Relaxed structures: Sc2AlSb3

In Sc2AlSb3, every Sb atom was replaced by P, As or Bi. Each began in the structure of Sc2AlSb3, and the atoms and the lattice relaxed within its symmetry.

Sc2AlP3 (P-6m2), unstable to distortion according to a learned potential, relaxed in PBEsol (GPAW):
{"group": "P-6m2", "cell": {"a": 3.647, "c": 9.279}, "sites": [["Al", "1f", "2/3", "1/3", 0.5], ["P", "1a", 0, 0, 0], ["P", "2h", "1/3", "2/3", 0.3413], ["Sc", "2i", "2/3", "1/3", 0.1727]]}

Sc2AlBi3 (P-6m2), held on the lattice of Sc2AlSb3, relaxed in PBEsol (GPAW):
{"group": "P-6m2", "cell": {"a": 4.132, "c": 9.88}, "sites": [["Al", "1f", "2/3", "1/3", 0.5], ["Bi", "1a", 0, 0, 0], ["Bi", "2h", "1/3", "2/3", 0.3314], ["Sc", "2i", "2/3", "1/3", 0.1712]]}
